Relaxed structures: P42/mnm ZnF2(100) on P212121 Ag2SiO3(011)

4 cells of ZnF2(100) on 1 of Ag2SiO3(011), with [010] along [100]; the film is strained by −2.8% and −2.9% in the plane and +4.2% along its normal. The learned potential PET-MAD placed the film on the substrate, for up to three pairs of terminations. DFT then relaxed up to 6 Å on each side of the interface, with the rest of the substrate held and the rest of the film rigid, and the same atoms of each slab alone.

The interface (32 Ag, 64 F, 48 O, 16 Si and 32 Zn atoms), relaxed in r2SCAN+rVV10:
192
Lattice="4.551 0 0 0 12.1664 0 0 0 56" pbc="T T F"
Ag 4.371 3.546 7.214
Ag 0.287 8.115 7.188
O 4.254 0.268 7.45
O 0.984 10.034 7.513
O 0.191 6.083 7.551
Ag 2.677 1.463 8.004
Si 0.278 11.234 8.319
Ag 2.411 8.595 8.7
O 1.278 2.842 8.828
O 3 4.776 8.814
Si 4.192 5.878 9.042
O 3.707 10.571 9.375
O 1.406 11.855 9.388
Si 1.903 4.03 9.752
O 3.62 7.138 9.897
O 0.741 5.157 10.05
Ag 4.427 1.774 10.218
Si 2.536 11.179 10.364
Ag 0.465 8.568 10.828
O 2.537 3.501 11.118
O 3.203 0.213 11.24
O 1.936 10.04 11.323
Ag 2.399 6.651 11.841
Ag 1.829 1.544 12.274
Ag 4.105 4.401 12.276
Ag 0.098 11.482 12.653
O 4.137 8.018 13.123
O 0.928 5.716 13.375
O 0.414 2.526 13.538
Ag 2.722 9.54 13.619
Si 0.231 6.968 14.148
Ag 2.177 4.149 14.43
O 3.176 0.788 14.492
O 1.348 11.019 14.485
Si 4.32 1.916 14.873
O 1.375 7.709 15.08
O 3.651 6.378 15.194
Si 2.044 0.004 15.401
O 0.9 1.132 15.783
O 3.623 3.067 15.79
Ag 4.453 9.937 15.844
Si 2.507 7.118 16.126
Ag 0.446 4.546 16.656
O 2.69 11.56 16.736
O 3.203 8.37 16.899
O 1.861 6.069 17.152
Ag 2.374 2.605 17.621
Ag 4.105 0.376 18.001
Ag 1.829 9.686 17.998
Ag 0.098 7.457 18.377
O 4.137 3.993 18.847
O 0.928 1.691 19.1
Ag 2.722 5.515 19.343
O 0.414 10.668 19.263
Si 0.231 2.943 19.872
Ag 2.177 0.124 20.154
O 1.348 6.995 20.209
O 3.176 8.93 20.216
Si 4.32 10.058 20.597
O 1.375 3.684 20.805
O 3.651 2.353 20.918
Si 2.044 8.146 21.126
O 0.9 9.273 21.507
O 3.623 11.209 21.514
Ag 4.453 5.913 21.569
Si 2.507 3.093 21.85
Ag 0.446 0.521 22.38
O 2.69 7.536 22.46
O 3.203 4.346 22.623
O 1.861 2.044 22.876
Ag 2.374 10.746 23.346
Ag 1.829 5.661 23.722
Ag 4.105 8.518 23.725
Ag 0.187 3.474 24.209
O 3.987 0.056 24.573
O 4.442 6.232 24.59
O 0.81 9.911 24.756
Ag 2.712 1.736 25.182
Si 0.106 11.147 25.555
Ag 2.182 8.415 25.672
Si 4.413 6.149 26.192
O 1.548 3.296 26.3
O 1.276 11.819 26.479
O 3.548 10.516 26.609
O 3.646 4.8 26.713
O 1.383 5.959 26.77
O 3.808 7.492 26.883
Ag 0.177 1.868 27.21
Si 2.107 4.542 27.189
Si 2.463 11.367 27.539
Ag 0.567 8.897 27.859
O 3.163 0.551 27.992
O 1.916 10.376 28.692
O 2.035 4.436 28.802
Ag 2.589 7.157 28.847
Ag 2.52 2.292 28.939
F 0.085 6.334 29.795
F 0.219 0.149 29.974
F 0.005 2.976 30.03
F 4.43 9.118 30.128
Zn 0.963 4.64 30.483
Zn 1.121 10.7 30.525
Zn 0.998 1.55 30.999
Zn 0.917 7.7 30.963
F 2.086 6.165 31.452
F 2.176 0.04 31.569
F 2.069 3.141 31.563
F 2.078 9.183 31.551
F 4.313 4.681 32.228
F 4.383 10.713 32.342
F 4.339 1.597 32.502
F 4.3 7.644 32.484
Zn 3.308 0.031 33.203
Zn 3.297 3.151 33.164
Zn 3.244 6.122 33.18
Zn 3.3 9.241 33.172
F 2.267 1.6 34.039
F 2.27 4.634 34.037
F 2.242 7.676 34.014
F 2.285 10.707 34.074
F 0.004 3.133 34.729
F 4.548 6.139 34.732
F 0 9.195 34.745
F 0.004 0.066 34.759
Zn 0.997 1.592 35.612
Zn 0.997 4.634 35.612
Zn 0.997 7.675 35.612
Zn 0.997 10.717 35.612
F 1.911 0.077 36.567
F 1.911 3.118 36.567
F 1.911 6.16 36.567
F 1.911 9.202 36.567
F 4.188 1.596 37.095
F 4.188 4.637 37.095
F 4.188 7.679 37.095
F 4.188 10.721 37.095
Zn 3.272 0.07 38.051
Zn 3.272 3.111 38.051
Zn 3.272 6.153 38.051
Zn 3.272 9.195 38.051
F 2.357 1.583 39.004
F 2.357 4.625 39.004
F 2.357 7.666 39.004
F 2.357 10.708 39.004
F 0.084 0.065 39.535
F 0.084 3.106 39.535
F 0.084 6.148 39.535
F 0.084 9.189 39.535
Zn 0.997 1.592 40.49
Zn 0.997 4.634 40.49
Zn 0.997 7.675 40.49
Zn 0.997 10.717 40.49
F 1.911 0.077 41.446
F 1.911 3.118 41.446
F 1.911 6.16 41.446
F 1.911 9.202 41.446
F 4.188 1.596 41.973
F 4.188 4.637 41.973
F 4.188 7.679 41.973
F 4.188 10.721 41.973
Zn 3.272 0.07 42.929
Zn 3.272 3.111 42.929
Zn 3.272 6.153 42.929
Zn 3.272 9.195 42.929
F 2.3 1.589 43.828
F 2.3 4.631 43.828
F 2.3 7.672 43.828
F 2.3 10.714 43.828
F 0.021 0.069 44.475
F 0.021 3.11 44.475
F 0.021 6.152 44.475
F 0.021 9.194 44.475
Zn 1.004 1.59 45.367
Zn 1.004 4.632 45.367
Zn 1.004 7.673 45.367
Zn 1.004 10.715 45.367
F 2.03 0.069 46.218
F 2.03 3.111 46.218
F 2.03 6.152 46.218
F 2.03 9.194 46.218
F 4.352 1.589 46.973
F 4.352 4.631 46.973
F 4.352 7.672 46.973
F 4.352 10.714 46.973
Zn 3.244 0.068 47.812
Zn 3.244 3.11 47.812
Zn 3.244 6.151 47.812
Zn 3.244 9.193 47.812
F 2.603 1.589 48.793
F 2.603 4.63 48.793
F 2.603 7.672 48.793
F 2.603 10.714 48.793

The strained slab of P42/mnm ZnF2(100) alone (64 F and 32 Zn atoms), relaxed in r2SCAN+rVV10:
96
Lattice="4.551 0 0 0 12.1664 0 0 0 33.6" pbc="T T F"
F 0.328 0.074 7.297
F 0.328 3.116 7.296
F 0.328 6.158 7.297
F 0.327 9.199 7.296
Zn 0.967 1.595 8.275
Zn 0.967 4.637 8.275
Zn 0.967 7.679 8.275
Zn 0.967 10.72 8.275
F 2.093 0.075 9.094
F 2.093 3.116 9.094
F 2.093 6.158 9.094
F 2.093 9.2 9.094
F 4.313 1.596 9.866
F 4.313 4.637 9.866
F 4.313 7.679 9.866
F 4.313 10.721 9.866
Zn 3.279 0.075 10.71
Zn 3.28 3.117 10.71
Zn 3.28 6.158 10.709
Zn 3.28 9.2 10.71
F 2.294 1.597 11.598
F 2.294 4.638 11.598
F 2.294 7.68 11.598
F 2.293 10.721 11.598
F 0.021 0.075 12.25
F 0.021 3.117 12.25
F 0.021 6.159 12.249
F 0.021 9.2 12.25
Zn 0.997 1.597 13.142
Zn 0.997 4.638 13.142
Zn 0.997 7.68 13.142
Zn 0.997 10.722 13.142
F 1.911 0.081 14.098
F 1.911 3.123 14.098
F 1.911 6.165 14.098
F 1.911 9.206 14.098
F 4.188 1.6 14.626
F 4.188 4.642 14.626
F 4.188 7.684 14.626
F 4.188 10.725 14.626
Zn 3.273 0.074 15.581
Zn 3.273 3.116 15.581
Zn 3.273 6.158 15.581
Zn 3.273 9.199 15.581
F 2.357 1.588 16.535
F 2.357 4.629 16.535
F 2.357 7.671 16.535
F 2.357 10.712 16.535
F 0.084 0.069 17.066
F 0.084 3.111 17.066
F 0.084 6.152 17.066
F 0.084 9.194 17.066
Zn 0.997 1.597 18.02
Zn 0.997 4.638 18.02
Zn 0.997 7.68 18.02
Zn 0.997 10.722 18.02
F 1.911 0.081 18.976
F 1.911 3.123 18.976
F 1.911 6.165 18.976
F 1.911 9.206 18.976
F 4.188 1.6 19.504
F 4.188 4.642 19.504
F 4.188 7.684 19.504
F 4.188 10.725 19.504
Zn 3.273 0.074 20.459
Zn 3.273 3.116 20.459
Zn 3.273 6.158 20.459
Zn 3.273 9.199 20.459
F 2.3 1.594 21.358
F 2.3 4.635 21.358
F 2.3 7.677 21.358
F 2.3 10.719 21.358
F 0.021 0.073 22.005
F 0.021 3.115 22.005
F 0.021 6.157 22.005
F 0.021 9.198 22.005
Zn 1.004 1.595 22.897
Zn 1.004 4.636 22.897
Zn 1.004 7.678 22.897
Zn 1.004 10.72 22.897
F 2.03 0.074 23.748
F 2.03 3.115 23.748
F 2.03 6.157 23.748
F 2.03 9.198 23.748
F 4.352 1.594 24.503
F 4.352 4.635 24.503
F 4.352 7.677 24.503
F 4.352 10.719 24.503
Zn 3.245 0.072 25.342
Zn 3.245 3.114 25.342
Zn 3.245 6.156 25.342
Zn 3.245 9.197 25.342
F 2.603 1.593 26.324
F 2.603 4.635 26.324
F 2.603 7.677 26.324
F 2.603 10.718 26.324

The interface (32 Ag, 64 F, 48 O, 16 Si and 32 Zn atoms), relaxed in r2SCAN+rVV10:
192
Lattice="4.551 0 0 0 12.1664 0 0 0 56" pbc="T T F"
Ag 2.529 10.782 6.833
Ag 3.874 8.224 7.019
O 4.176 12.051 7.46
O 0.881 9.734 7.693
O 0.366 6.529 7.902
Ag 2.805 1.415 8.065
Si 0.221 10.983 8.529
O 3.14 4.727 8.814
O 1.389 2.723 8.9
Ag 1.955 7.893 8.92
Si 4.272 5.831 9.194
O 3.623 10.373 9.541
O 1.353 11.684 9.477
Si 2.04 3.94 9.734
O 0.867 5.055 10.095
O 3.608 6.971 10.191
Ag 4.46 1.817 10.301
Si 2.488 11.086 10.521
O 2.687 3.428 11.13
Ag 0.367 8.505 11.074
O 3.18 0.166 11.295
O 1.847 10.011 11.512
Ag 2.305 6.508 11.929
Ag 1.829 1.544 12.393
Ag 4.105 4.401 12.396
Ag 0.098 11.482 12.772
O 4.137 8.018 13.242
O 0.928 5.716 13.495
O 0.414 2.526 13.658
Ag 2.722 9.54 13.738
Si 0.231 6.968 14.267
Ag 2.177 4.149 14.549
O 3.176 0.788 14.611
O 1.348 11.019 14.604
Si 4.32 1.916 14.992
O 1.375 7.709 15.2
O 3.651 6.378 15.313
Si 2.044 0.004 15.521
O 0.9 1.132 15.902
O 3.623 3.067 15.909
Ag 4.453 9.937 15.964
Si 2.507 7.118 16.245
Ag 0.446 4.546 16.775
O 2.69 11.56 16.855
O 3.203 8.37 17.018
O 1.861 6.069 17.271
Ag 2.374 2.605 17.741
Ag 4.105 0.376 18.12
Ag 1.829 9.686 18.117
Ag 0.098 7.457 18.497
O 4.137 3.993 18.966
O 0.928 1.691 19.219
O 0.414 10.668 19.382
Ag 2.722 5.515 19.462
Si 0.231 2.943 19.992
Ag 2.177 0.124 20.274
O 1.348 6.995 20.328
O 3.176 8.93 20.335
Si 4.32 10.058 20.717
O 1.375 3.684 20.924
O 3.651 2.353 21.038
Si 2.044 8.146 21.245
O 0.9 9.273 21.626
O 3.623 11.209 21.633
Ag 4.453 5.913 21.688
Si 2.507 3.093 21.97
Ag 0.446 0.521 22.499
O 2.69 7.536 22.58
O 3.203 4.346 22.743
O 1.861 2.044 22.995
Ag 2.374 10.746 23.465
Ag 1.829 5.661 23.842
Ag 4.105 8.518 23.844
Ag 0.073 3.493 24.285
O 4.156 0.042 24.779
O 0.9 9.885 24.978
O 0.471 6.708 25.053
Ag 2.623 1.518 25.151
Si 0.247 11.138 25.786
Ag 2.235 8.383 26.001
O 1.387 3.109 26.114
O 3.258 5.024 26.077
Si 4.378 6.204 26.438
O 1.409 11.824 26.729
O 3.705 10.602 26.901
Si 2.098 4.307 26.986
Ag 4.234 2.133 27.256
O 3.715 7.396 27.284
O 0.966 5.439 27.351
Si 2.566 11.348 27.809
Ag 0.58 8.772 28.227
O 2.703 3.757 28.385
O 3.056 0.577 28.494
O 1.994 10.325 28.934
Ag 0.921 0.809 29.311
Ag 0.713 3.835 29.325
F 3.791 8.356 30.22
F 3.8 5.376 30.356
F 3.915 2.345 30.499
F 4.112 11.472 30.54
Zn 2.783 9.969 30.738
Zn 2.962 0.755 31.156
Zn 2.83 3.874 31.153
Zn 2.941 6.936 31.174
F 1.773 2.314 31.84
F 1.74 5.414 31.834
F 1.753 8.428 31.762
F 1.846 11.462 31.86
F 4.069 9.903 32.65
F 4.104 3.87 32.727
F 4.095 0.84 32.783
F 4.092 6.895 32.763
Zn 0.559 11.41 33.447
Zn 0.615 2.33 33.542
Zn 0.605 5.394 33.539
Zn 0.6 8.461 33.46
F 1.64 3.863 34.34
F 1.629 6.921 34.34
F 1.618 0.797 34.353
F 1.605 9.947 34.363
F 3.887 2.351 35.075
F 3.888 5.377 35.076
F 3.887 8.419 35.06
F 3.881 11.463 35.054
Zn 2.888 0.82 35.932
Zn 2.888 3.862 35.932
Zn 2.888 6.904 35.932
Zn 2.888 9.945 35.932
F 1.974 2.347 36.888
F 1.974 5.388 36.888
F 1.974 8.43 36.888
F 1.974 11.471 36.888
F 4.248 0.824 37.416
F 4.248 3.866 37.416
F 4.248 6.907 37.416
F 4.248 9.949 37.416
Zn 0.613 2.34 38.372
Zn 0.613 5.381 38.372
Zn 0.613 8.423 38.372
Zn 0.613 11.465 38.372
F 1.528 0.811 39.325
F 1.528 3.853 39.325
F 1.528 6.894 39.325
F 1.528 9.936 39.325
F 3.801 2.334 39.856
F 3.801 5.376 39.856
F 3.801 8.418 39.856
F 3.801 11.459 39.856
Zn 2.888 0.82 40.811
Zn 2.888 3.862 40.811
Zn 2.888 6.904 40.811
Zn 2.888 9.945 40.811
F 1.974 2.347 41.766
F 1.974 5.388 41.766
F 1.974 8.43 41.766
F 1.974 11.471 41.766
F 4.248 0.824 42.294
F 4.248 3.866 42.294
F 4.248 6.907 42.294
F 4.248 9.949 42.294
Zn 0.613 2.34 43.25
Zn 0.613 5.381 43.25
Zn 0.613 8.423 43.25
Zn 0.613 11.465 43.25
F 1.585 0.817 44.149
F 1.585 3.859 44.149
F 1.585 6.901 44.149
F 1.585 9.942 44.149
F 3.864 2.339 44.796
F 3.864 5.38 44.796
F 3.864 8.422 44.796
F 3.864 11.463 44.796
Zn 2.881 0.819 45.688
Zn 2.881 3.86 45.688
Zn 2.881 6.902 45.688
Zn 2.881 9.943 45.688
F 1.855 2.339 46.539
F 1.855 5.381 46.539
F 1.855 8.422 46.539
F 1.855 11.464 46.539
F 4.084 0.818 47.294
F 4.084 3.859 47.294
F 4.084 6.901 47.294
F 4.084 9.942 47.294
Zn 0.64 2.338 48.133
Zn 0.64 5.379 48.133
Zn 0.64 8.421 48.133
Zn 0.64 11.463 48.133
F 1.282 0.817 49.114
F 1.282 3.859 49.114
F 1.282 6.9 49.114
F 1.282 9.942 49.114

The interface (32 Ag, 64 F, 48 O, 16 Si and 32 Zn atoms), relaxed in r2SCAN+rVV10:
192
Lattice="4.551 0 0 0 12.1664 0 0 0 56" pbc="T T F"
Ag 2.48 10.631 6.647
Ag 2.22 6.231 6.859
O 0.06 6.269 7.318
O 4.108 11.939 7.29
O 0.822 9.606 7.589
Ag 2.729 1.306 7.905
Si 0.183 10.886 8.352
O 3.141 4.556 8.569
Ag 2.147 8.26 8.691
O 1.329 2.659 8.758
Si 4.229 5.767 8.803
O 1.307 11.644 9.29
O 3.595 10.332 9.42
Si 1.986 3.905 9.535
O 0.882 5.129 9.717
O 3.561 6.944 9.741
Ag 4.419 1.723 10.107
Si 2.433 11.062 10.345
Ag 0.338 8.42 10.806
O 2.575 3.521 10.983
O 3.132 0.151 11.1
O 1.778 9.99 11.334
Ag 2.326 6.505 11.633
Ag 1.829 1.544 12.163
Ag 4.105 4.401 12.165
Ag 0.098 11.482 12.542
O 4.137 8.018 13.012
O 0.928 5.716 13.264
O 0.414 2.526 13.427
Ag 2.722 9.54 13.508
Si 0.231 6.968 14.037
Ag 2.177 4.149 14.319
O 3.176 0.788 14.381
O 1.348 11.019 14.374
Si 4.32 1.916 14.762
O 1.375 7.709 14.969
O 3.651 6.378 15.083
Si 2.044 0.004 15.29
O 0.9 1.132 15.672
O 3.623 3.067 15.679
Ag 4.453 9.937 15.733
Si 2.507 7.118 16.015
Ag 0.446 4.546 16.545
O 2.69 11.56 16.625
O 3.203 8.37 16.788
O 1.861 6.069 17.041
Ag 2.374 2.605 17.51
Ag 4.105 0.376 17.89
Ag 1.829 9.686 17.887
Ag 0.098 7.457 18.266
O 4.137 3.993 18.736
O 0.928 1.691 18.989
Ag 2.722 5.515 19.232
O 0.414 10.668 19.152
Si 0.231 2.943 19.762
Ag 2.177 0.124 20.043
O 1.348 6.995 20.098
O 3.176 8.93 20.105
Si 4.32 10.058 20.486
O 1.375 3.684 20.694
O 3.651 2.353 20.808
Si 2.044 8.146 21.015
O 0.9 9.273 21.396
O 3.623 11.209 21.403
Ag 4.453 5.913 21.458
Si 2.507 3.093 21.74
Ag 0.446 0.521 22.269
O 2.69 7.536 22.349
O 3.203 4.346 22.512
O 1.861 2.044 22.765
Ag 2.374 10.746 23.235
Ag 1.829 5.661 23.611
Ag 4.105 8.518 23.614
Ag 0.097 3.461 24.059
O 4.114 0.031 24.479
O 0.881 9.873 24.705
O 0.435 6.662 24.838
Ag 2.645 1.527 24.976
Si 0.153 11.097 25.488
Ag 2.198 8.3 25.736
O 1.389 3.077 25.941
O 3.249 4.959 25.911
Si 4.358 6.155 26.226
O 3.53 10.518 26.484
O 1.227 11.759 26.536
Si 2.087 4.253 26.835
Ag 4.356 2.048 27.101
O 0.962 5.413 27.149
O 3.673 7.321 27.095
Si 2.469 11.269 27.494
Ag 0.515 8.724 27.956
O 2.976 0.521 28.082
O 2.639 3.681 28.236
O 2.075 10.174 28.62
Ag 4.37 4.475 29.083
Ag 0.045 0.339 29.313
F 1.465 5.359 30.218
F 1.367 8.14 30.195
F 1.524 2.14 30.298
Zn 2.259 9.852 30.612
F 1.361 11.608 30.673
Zn 2.412 3.767 30.849
Zn 2.423 6.859 31.136
Zn 2.611 0.8 31.271
F 3.503 8.449 31.627
F 3.544 5.335 31.715
F 3.643 2.397 31.757
F 3.565 11.327 31.773
F 1.255 9.826 32.513
F 1.264 3.838 32.562
F 1.197 6.852 32.663
F 1.314 0.837 32.782
Zn 0.178 5.327 33.408
Zn 0.138 8.415 33.353
Zn 0.261 11.378 33.353
Zn 0.214 2.33 33.457
F 3.722 0.771 34.225
F 3.682 6.869 34.205
F 3.719 3.831 34.257
F 3.746 9.914 34.269
F 1.45 8.384 34.944
F 1.447 2.32 35.008
F 1.448 5.336 34.963
F 1.46 11.418 34.959
Zn 2.455 0.782 35.825
Zn 2.455 3.824 35.825
Zn 2.455 6.866 35.825
Zn 2.455 9.907 35.825
F 3.37 2.309 36.781
F 3.37 5.35 36.781
F 3.37 8.392 36.781
F 3.37 11.433 36.781
F 1.096 0.786 37.309
F 1.096 3.828 37.309
F 1.096 6.869 37.309
F 1.096 9.911 37.309
Zn 0.18 2.302 38.264
Zn 0.18 5.343 38.264
Zn 0.18 8.385 38.264
Zn 0.18 11.427 38.264
F 3.816 0.773 39.218
F 3.816 3.815 39.218
F 3.816 6.857 39.218
F 3.816 9.898 39.218
F 1.543 2.296 39.749
F 1.543 5.338 39.749
F 1.543 8.38 39.749
F 1.543 11.421 39.749
Zn 2.455 0.782 40.703
Zn 2.455 3.824 40.703
Zn 2.455 6.866 40.703
Zn 2.455 9.907 40.703
F 3.37 2.309 41.659
F 3.37 5.35 41.659
F 3.37 8.392 41.659
F 3.37 11.433 41.659
F 1.096 0.786 42.187
F 1.096 3.828 42.187
F 1.096 6.869 42.187
F 1.096 9.911 42.187
Zn 0.18 2.302 43.142
Zn 0.18 5.343 43.142
Zn 0.18 8.385 43.142
Zn 0.18 11.427 43.142
F 3.759 0.779 44.041
F 3.759 3.821 44.041
F 3.759 6.863 44.041
F 3.759 9.904 44.041
F 1.48 2.3 44.688
F 1.48 5.342 44.688
F 1.48 8.384 44.688
F 1.48 11.425 44.688
Zn 2.463 0.78 45.58
Zn 2.463 3.822 45.58
Zn 2.463 6.864 45.58
Zn 2.463 9.905 45.58
F 3.489 2.301 46.431
F 3.489 5.343 46.431
F 3.489 8.384 46.431
F 3.489 11.426 46.431
F 1.26 0.779 47.186
F 1.26 3.821 47.186
F 1.26 6.863 47.186
F 1.26 9.904 47.186
Zn 0.152 2.3 48.025
Zn 0.152 5.341 48.025
Zn 0.152 8.383 48.025
Zn 0.152 11.425 48.025
F 4.062 0.779 49.007
F 4.062 3.821 49.007
F 4.062 6.862 49.007
F 4.062 9.904 49.007
